Relaxed structures: amorphous Zn78W17Si5 oxide

A learned potential made each cell by melting and quenching, and DFT then relaxed it at 0 K.

A cell of the glass, with its volume free (O57Si2W7Zn32), relaxed in r2SCAN+rVV10:
98
Lattice="10.8186 0 0 0 10.8186 0 0 0 10.8186" pbc="T T T"
O 3.435 5.124 0.046
W 9.617 4.688 0.087
O 9.608 0.347 0.188
Zn 6.469 8.636 0.196
Zn 1.264 9.074 0.211
O 2.099 7.408 0.481
Zn 6.991 3.439 0.583
O 3.465 10.786 0.659
Zn 1.756 1.211 0.82
Zn 3.922 6.778 0.785
Zn 4.262 3.421 0.915
Zn 1.662 4.429 0.893
O 10.272 6.299 0.912
O 8.174 8.298 1.039
O 8.093 5.036 1.138
O 10.381 3.508 1.306
O 4.963 8.182 1.387
O 2.537 2.801 1.466
Zn 9.342 9.745 1.616
Zn 9.645 1.694 1.773
O 7.646 2.012 1.838
O 0.32 9.033 1.977
O 5.686 4.343 2.163
Zn 8.693 6.702 2.235
Zn 0.998 7.138 2.201
Zn 4.314 9.977 2.168
O 4.92 1.57 2.304
O 0.642 1.191 2.446
O 6.31 10.152 2.419
O 1.604 5.246 2.669
W 6.459 1.143 2.978
Zn 6.136 8.182 2.99
O 8.813 0.158 3.137
Zn 1.441 2.858 3.158
Zn 1.072 10.312 3.195
O 7.033 6.554 3.272
O 2.959 9.886 3.528
O 10.144 6.875 3.593
W 6.506 4.787 3.736
Zn 10.748 5.135 3.863
Zn 3.186 5.47 3.892
O 2.695 7.292 3.903
O 6.481 2.781 4.144
O 0.228 3.454 4.532
O 3.004 3.598 4.464
O 8.177 4.545 4.515
O 4.984 8.495 4.549
Si 3.355 8.629 4.516
O 6.131 0.449 4.747
Si 9.159 10.755 4.721
O 5.139 5.25 4.753
O 10.727 10.138 4.853
Zn 9.917 8.107 4.969
O 8.319 9.41 5.217
Zn 9.359 3.137 5.344
O 8.821 1.281 5.553
Zn 6.166 9.562 5.621
O 2.371 1.178 5.801
Zn 6.646 1.92 5.908
O 2.768 8.992 5.997
W 2.962 2.818 6.088
Zn 1.398 10.406 6.196
O 4.64 2.827 6.705
O 9.906 7.666 6.842
O 7.479 6.725 6.966
O 9.532 4.018 7.163
Zn 8.315 8.772 7.219
O 1.954 3.659 7.275
Zn 9.34 5.907 7.386
O 4.614 6.582 7.432
O 6.436 9.292 7.444
Zn 3.177 7.842 7.495
O 6.883 1.85 7.793
O 0.546 10.138 7.83
W 6.204 6.304 8.146
O 1.704 6.792 8.074
Zn 0.449 8.177 8.135
Zn 8.129 3.232 8.231
Zn 0.307 3.582 8.277
Zn 6.946 0.056 8.416
O 6.407 4.535 8.37
O 8.787 10.277 8.528
Zn 5.263 2.763 8.627
O 3.853 1.124 8.721
O 10.515 1.767 8.712
O 3.486 9.07 9.047
W 10.373 0.092 9.293
O 9.125 5.904 9.366
O 6.354 7.176 9.7
Zn 2.012 6.082 9.765
O 10.52 8.826 9.834
W 4.081 10.561 9.784
O 0.604 4.554 9.964
O 5.87 10.313 10.047
O 8.631 3.355 10.057
O 1.328 0.051 10.203
Zn 9.27 7.54 10.394
O 5.501 2.744 10.478

A cell of the glass, with its volume free (O57Si2W7Zn32), relaxed in r2SCAN+rVV10:
98
Lattice="10.8431 0 0 0 10.8431 0 0 0 10.8431" pbc="T T T"
O 8.047 4.592 0.239
O 4.856 5.455 0.206
Zn 8.377 6.479 0.244
O 4.824 8.782 0.436
O 7.818 9.925 0.379
Zn 9.823 1.95 0.561
O 0.278 3.62 0.798
O 0.476 0.817 1.008
Zn 0.928 5.521 1.08
O 6.201 2.959 1.179
O 9.973 6.337 1.296
Zn 1.651 2.339 1.432
Zn 4.995 6.988 1.379
Zn 2.969 8.931 1.409
Zn 6.173 9.707 1.397
O 7.034 7.002 1.562
Zn 4.733 4.194 1.653
Zn 4.362 1.204 1.792
Zn 9.277 4.487 1.842
O 3.388 2.885 2.057
O 9.072 2.577 2.285
O 2.914 10.747 2.343
O 0.783 9.068 2.406
O 6.031 0.518 2.469
Zn 7.275 1.993 2.534
Zn 10.768 7.382 2.777
O 3.558 7.865 2.894
O 4.884 5.525 3.035
O 1.184 5.852 2.955
O 6.549 8.841 3.146
O 8.227 5.467 3.341
W 7.522 7.249 3.328
W 1.317 10.579 3.289
Zn 3.029 6.024 3.398
O 1.415 1.72 3.517
O 9.12 8.081 3.667
O 10.334 0.159 3.785
Zn 10.281 2.089 3.751
Zn 3.059 2.716 4.004
Zn 6.051 10.481 4.203
O 7.203 2.702 4.367
Zn 0.779 4.828 4.642
O 4.65 1.802 4.696
Zn 3.63 8.639 4.683
Zn 9.242 9.815 4.706
Zn 8.312 4.268 4.801
O 2.685 4.415 4.842
O 2.012 9.889 4.758
O 10.176 3.574 4.938
Zn 5.128 5.673 4.93
O 6.659 6.963 4.91
Si 5.919 2.589 5.348
O 0.032 6.52 5.368
O 7.571 10.139 5.497
O 4.926 9.739 5.611
O 3.831 6.947 5.807
O 5.613 4.099 5.895
O 10.475 9.262 6.193
Zn 6.521 8.582 6.282
Zn 4.543 0.536 6.61
O 6.281 1.732 6.7
Zn 2.822 3.962 6.731
O 8.687 4.686 6.733
W 10.246 7.579 6.66
Zn 7.857 0.636 6.9
O 9.427 1.754 6.896
O 8.464 7.445 6.899
O 0.897 3.886 6.993
W 9.983 3.442 7.126
O 3.664 2.317 7.408
Si 4.224 6.84 7.402
O 5.821 7.197 7.539
Zn 5.378 3.621 7.822
O 3.925 5.258 7.86
Zn 7.425 6.1 7.968
O 0.225 7.23 8.188
O 7.505 10.161 8.323
O 3.372 7.806 8.374
O 4.215 0.014 8.462
O 6.914 4.465 8.805
O 9.992 3.629 8.911
O 1.615 0.869 9.014
W 3.25 1.525 9.196
Zn 1.687 7.512 9.415
O 5.398 2.595 9.533
O 8.095 7.554 9.548
Zn 4.002 9.272 9.566
W 8.382 9.354 9.646
O 10.102 9.73 9.565
O 2.641 3.273 9.663
Zn 0.824 4.014 9.744
Zn 3.523 5.049 9.838
O 1.707 5.759 10.211
O 8.176 1.978 10.252
W 6.949 3.28 10.34
Zn 0.899 10.478 10.434
O 2.138 9.029 10.508
O 3.687 0.956 10.839

A cell of the glass, with its volume free (O57Si2W7Zn32), relaxed in r2SCAN+rVV10:
98
Lattice="10.6426 0 0 0 10.6426 0 0 0 10.6426" pbc="T T T"
Zn 10.472 5.094 0.248
O 8.239 8.737 0.222
O 9.589 0.747 0.426
O 1.579 5.871 0.382
Zn 3.118 4.582 0.487
Zn 3.307 1.337 0.698
O 6.899 6.055 0.844
O 1.419 0.788 1.006
W 0.246 10.014 0.953
O 9.534 6.509 1.214
O 5.834 8.288 1.222
O 4.117 10.279 1.205
O 10.216 3.41 1.272
W 8.017 7.404 1.398
O 4.728 2.283 1.588
W 8.411 2.385 1.723
O 1.591 8.962 1.735
Zn 5.002 6.375 1.858
Zn 1.814 6.962 1.886
O 7.376 0.948 2.033
O 3.952 4.625 2.286
O 9.823 9.572 2.404
O 7.588 3.669 2.611
O 3.479 7.289 2.761
Zn 3.316 9.241 2.831
Zn 0.652 2.783 2.901
O 9.66 1.781 3.06
O 7.821 7.916 3.105
W 4.12 2.976 3.162
O 2.506 2.113 3.278
O 0.501 6.848 3.314
Zn 6.148 0.418 3.418
O 5.724 6.245 3.846
Zn 0.42 8.74 3.819
Zn 9.053 0.104 3.854
O 5.007 9.629 3.919
O 5.484 2.151 4.085
Zn 7.161 5.02 4.136
O 1.016 4.145 4.235
O 9.069 5.382 4.288
Zn 3.754 5.989 4.27
Zn 6.189 8.086 4.268
O 2.034 9.684 4.482
O 3.864 4.045 4.749
W 0.133 5.711 4.704
O 7.541 0.589 4.907
O 9.872 9.603 5.195
Zn 3.782 10.172 5.348
O 2.176 6.264 5.383
Zn 2.356 2.971 5.458
Zn 6.888 2.249 5.602
Zn 0.818 0.033 5.736
O 0.36 1.931 5.915
O 6.676 4.13 5.899
O 10.554 7.124 5.904
O 3.483 1.35 6.076
Zn 8.888 8.114 6.109
O 6.935 8.385 6.114
Zn 1.947 7.966 6.439
O 10.399 4.674 6.492
Zn 7.336 10.313 6.627
O 3.802 8.844 6.776
O 5.989 1.039 7.034
O 4.759 5.836 7.031
Zn 2.779 5.399 7.051
Si 5.73 4.524 7.166
Zn 5.342 7.779 7.19
Si 4.536 1.632 7.311
W 10.473 3.007 7.285
O 1.937 3.665 7.291
O 8.726 2.632 7.444
O 1.23 9.69 7.351
O 4.745 3.254 7.568
Zn 10.511 6.203 8.022
O 9.238 7.655 8.042
O 1.767 6.728 8.104
Zn 2.919 9.92 8.227
Zn 10.228 9.424 8.258
O 8.429 10.261 8.263
O 6.689 4.852 8.467
O 3.727 1.055 8.635
O 0.477 1.987 8.703
Zn 2.503 2.614 8.742
Zn 7.793 8.452 8.962
Zn 8.201 3.852 9.068
O 10.024 4.543 9.052
O 5.933 8.005 9.113
Zn 5.907 6.084 9.717
O 3.496 8.834 9.741
Zn 8.016 0.679 9.838
Zn 2.658 7.01 9.751
O 6.144 10.6 10.008
O 0.263 9.12 10.064
O 7.916 2.632 10.545
O 4.215 6.049 10.537
Zn 0.426 2.255 10.609
O 2.42 2.93 10.59
W 5.088 9.314 10.605

A cell of the glass, with its volume free (O57Si2W7Zn32), relaxed in r2SCAN+rVV10:
98
Lattice="10.7229 0 0 0 10.7229 0 0 0 10.7229" pbc="T T T"
O 8.563 10.591 0.193
O 5.552 6.153 0.34
Zn 4.817 4.358 0.371
W 1.925 9.645 0.435
Zn 10.219 7.447 0.497
Zn 3.496 1.639 0.744
O 8.216 7.811 0.705
O 3.052 5.387 0.869
W 7.23 9.419 0.9
Zn 6.622 1.958 1.277
O 1.979 2.839 1.296
W 1.462 4.557 1.287
O 6.08 0.192 1.391
O 0.318 9.023 1.418
Zn 9.928 0.059 1.524
O 0.573 6.384 1.812
O 5.774 3.626 1.926
Zn 7.771 4.111 1.958
O 5.922 8.605 1.994
O 8.356 2.344 2.071
O 2.733 9.682 2.099
Zn 5.946 6.671 2.156
O 0.063 4.063 2.601
O 8.415 9.687 2.603
O 3.833 1.456 2.679
O 7.923 5.82 2.659
Zn 4.667 10.316 2.706
O 0.233 0.873 2.893
Zn 1.142 8.006 2.878
Zn 4.221 3.364 3.146
Zn 9.83 5.867 3.11
Zn 9.814 2.473 3.261
O 2.757 4.726 3.299
Zn 2.086 1.244 3.409
O 10.076 7.938 3.902
O 5.319 6.531 3.952
Si 8.727 8.865 3.958
Zn 3.431 6.255 4.241
Zn 1.203 4.316 4.355
Zn 7.198 6.006 4.467
O 2.076 7.688 4.506
O 7.549 7.923 4.501
Zn 10.575 0.209 4.69
O 4.59 9.858 4.667
O 1.927 2.646 4.907
O 5.101 3.485 4.895
Zn 5.642 8.229 4.91
O 10.441 5.325 4.973
O 1.681 0.24 5.23
O 8.998 9.989 5.155
O 9.9 2.219 5.267
Zn 2.749 9.374 5.281
O 7.599 4.528 5.571
Zn 0.183 7.134 5.599
O 6.763 1.472 5.79
W 6.372 3.245 6.08
Zn 9.622 4.067 6.227
O 4.02 6.449 6.236
Zn 5.534 10.671 6.205
Zn 8.762 1.149 6.48
W 1.402 1.924 6.569
O 6.33 8.905 6.686
Zn 8.287 9.026 6.798
O 9.363 7.429 6.866
O 1.295 6.594 7.135
O 0.871 3.539 7.239
O 2.835 8.932 7.239
O 0.174 0.806 7.329
O 2.884 1.663 7.48
O 8.142 2.895 7.467
W 3.018 7.066 7.544
O 5.519 3.59 7.593
O 8.469 10.619 7.972
O 5.216 0.45 8.071
O 9.456 4.959 8.108
Si 9.169 6.602 8.26
Zn 6.199 8.032 8.389
Zn 4.449 2.212 8.516
Zn 0.933 5.061 8.554
O 7.573 6.726 8.631
Zn 3.911 9.879 8.676
O 2.99 5.739 8.82
O 4.349 7.876 8.855
Zn 6.911 0.335 9.041
Zn 10.008 0.318 9.109
W 8.489 3.286 9.267
O 10.186 7.101 9.388
O 9.91 2.352 9.617
O 7.191 2.157 9.866
O 6.49 9.292 9.933
O 4.372 2.766 10.265
O 0.681 0.01 10.359
O 0.688 4.632 10.419
Zn 3.765 6.791 10.428
O 2.206 8.086 10.37
O 3.33 10.649 10.402
Zn 7.384 6.318 10.515
O 8.211 4.559 10.565

A cell of the glass, with its volume free (O57Si2W7Zn32), relaxed in r2SCAN+rVV10:
98
Lattice="10.6881 0 0 0 10.6881 0 0 0 10.6881" pbc="T T T"
O 5.146 7.512 0.017
O 1.122 3.476 0.112
Zn 7.464 4.412 0.14
O 3.014 9.511 0.086
Zn 7.147 7.249 0.365
O 10.374 9.065 0.5
Zn 1.222 10.21 0.506
O 2.34 7.037 0.593
O 2.984 1.899 0.682
O 10.334 5.748 0.68
Zn 4.15 0.342 1.039
O 7.589 8.933 1.103
W 3.823 7.837 1.151
Zn 8.713 1.667 1.54
O 7.3 5.666 1.623
W 1.458 2.358 1.77
Zn 9.392 9.21 2.104
O 1.358 0.627 2.21
O 10.38 2.684 2.154
Zn 9.153 5.853 2.234
O 4.226 9.36 2.183
O 4.294 6.602 2.43
Zn 6.875 10.17 2.382
O 5.669 1.05 2.497
O 7.669 2.907 2.715
Zn 5.843 5.247 2.812
O 8.795 0.172 2.892
O 2.207 3.317 3.116
O 9.143 7.612 3.124
O 1.189 6.8 3.335
Si 6.307 2.294 3.381
O 5.182 3.498 3.411
Zn 9.24 3.453 3.81
O 9.965 5.185 3.87
Zn 1.287 4.935 4.043
Zn 4.456 10.07 3.972
Zn 3.679 2.52 4.24
Zn 7.442 7.931 4.245
O 6.316 9.484 4.156
Zn 4.235 7.054 4.329
O 6.126 6.437 4.362
W 10.618 7.398 4.505
O 0.325 9.161 4.476
Zn 9.475 0.247 4.708
O 3.378 0.73 4.823
O 6.573 1.84 4.94
O 3.413 8.629 4.937
O 3.162 5.52 5.039
O 9.359 2.248 5.266
Zn 1.93 10.031 5.301
O 1.017 3.781 5.645
O 8.923 7.6 5.552
Zn 6.548 0.032 5.713
O 0.546 0.713 5.683
Zn 6.926 5.84 5.953
O 0.715 6.775 5.987
O 8.338 10.018 6.051
O 3.881 3.002 6.2
Zn 7.761 2.718 6.38
W 0.357 2.339 6.494
W 3.586 4.731 6.604
Zn 4.138 8.909 6.63
O 7.989 4.565 6.714
Zn 3.574 1.045 6.941
O 6.816 7.659 6.897
O 5.157 5.387 7.137
O 5.211 10.55 7.094
W 8.458 8.555 7.307
O 2.43 9.998 7.355
O 1.796 2.063 7.59
O 9.799 2.495 7.784
O 2.449 5.124 7.883
Zn 0.772 6.396 7.87
O 9.432 7.192 7.967
O 6.985 1.957 8.056
Zn 8.727 5.328 8.269
O 4.474 8.039 8.28
O 9.52 9.831 8.292
Zn 0.716 9.964 8.307
Zn 5.893 6.745 8.501
O 4.238 2.154 8.784
Zn 5.645 9.57 8.779
O 10.583 4.956 8.883
O 1.103 7.98 8.922
O 7.385 8.833 8.937
Zn 2.852 8.639 9.022
W 5.88 1.829 9.441
Zn 9.628 1.65 9.492
Zn 2.218 2.107 9.508
O 7.281 5.915 9.542
O 0.728 0.777 9.763
O 5.521 0.202 10.233
Zn 8.619 9.76 10.212
Si 10.497 4.434 10.41
O 8.174 0.961 10.523
O 9.164 3.502 10.516
O 6.08 3.103 10.65
Zn 0.482 7.373 10.673

A cell of the glass, with its volume free (O57Si2W7Zn32), relaxed in r2SCAN+rVV10:
98
Lattice="10.7726 0 0 0 10.7726 0 0 0 10.7726" pbc="T T T"
O 9.079 3.643 0.147
O 9.156 8.358 0.146
W 0.196 4.172 0.256
Zn 0.259 8.732 0.395
O 8.645 0.434 0.759
O 3.051 2.197 0.755
O 6.692 9.166 0.793
Zn 4.604 8.566 0.858
O 0.616 10.579 0.881
O 6.132 2.22 1.359
Zn 8.101 2.645 1.517
W 4.507 3.112 1.524
O 1.433 7.667 1.502
Zn 8.09 7.768 1.615
Zn 2.267 0.587 1.669
O 3.883 10.207 1.759
O 0.176 4.152 2.029
Zn 10.036 0.308 2.257
Zn 5.436 0.506 2.339
O 4.306 4.55 2.547
O 4.368 7.646 2.63
O 9.857 7.203 2.727
O 7.637 4.22 2.8
O 4.167 1.974 3.021
O 9.121 1.927 3.076
W 0.813 7.401 3.152
O 1.218 1.108 3.308
O 7.306 7.516 3.268
Zn 3.287 9.155 3.326
Zn 0.092 2.844 3.527
O 1.852 5.961 3.493
Zn 3.932 6.093 3.611
Zn 5.863 8.591 3.647
O 1.444 9.008 3.814
O 9.535 10.035 3.82
O 6.468 10.654 3.809
Zn 8.727 8.347 4.168
Zn 2.698 1.987 4.315
Zn 8.179 0.658 4.388
W 7.945 3.955 4.518
Zn 0.483 10.562 4.744
O 4.466 9.185 4.827
O 1.456 3.424 4.985
O 9.682 3.856 5.018
O 7.118 2.503 5.193
O 0.094 7.134 5.174
Zn 5.19 0.243 5.285
O 7.235 5.341 5.374
Zn 1.594 5.462 5.364
O 3.511 5.966 5.597
O 3.691 1.273 5.754
O 0.182 1.386 6.005
O 8.525 8.032 6.167
O 8.322 0.384 6.4
Si 10.219 7.966 6.413
O 0.055 9.462 6.397
Zn 4.548 8.545 6.592
W 0.386 3.122 6.702
O 0.589 4.976 6.912
Zn 7.4 6.437 6.88
Zn 3.699 2.64 6.982
Si 4.093 5.759 7.115
O 5.663 10.11 7.064
Zn 7.731 1.985 7.173
O 2.713 8.893 7.158
Zn 7.526 9.576 7.166
O 4.67 4.268 7.341
O 5.343 6.881 7.285
Zn 10.081 0.178 7.367
O 9.651 3.029 7.725
O 1.769 2.805 7.799
O 10.364 7.322 7.868
O 2.972 6.053 8.273
O 7.088 2.989 8.535
Zn 1.03 6.123 8.499
Zn 5.014 0.262 8.589
O 1.285 0.221 8.75
O 7.69 5.977 8.73
O 4.106 1.894 8.777
W 2.253 9.469 8.76
O 7.431 8.713 8.935
Zn 5.377 3.387 9.062
Zn 8.444 4.164 9.141
O 9.258 10.593 9.102
Zn 6.164 7.159 9.247
Zn 9.132 7.161 9.363
Zn 2.415 2.137 9.632
O 1.381 8.169 9.627
O 3.765 9.821 9.637
O 6.536 0.426 9.766
O 10.385 5.58 9.892
Zn 10.47 0.799 10.222
O 0.593 2.493 10.336
Zn 3.52 5.725 10.267
W 7.758 10.079 10.338
O 4.731 7.153 10.4
O 4.719 4.122 10.697
O 1.89 4.815 10.729
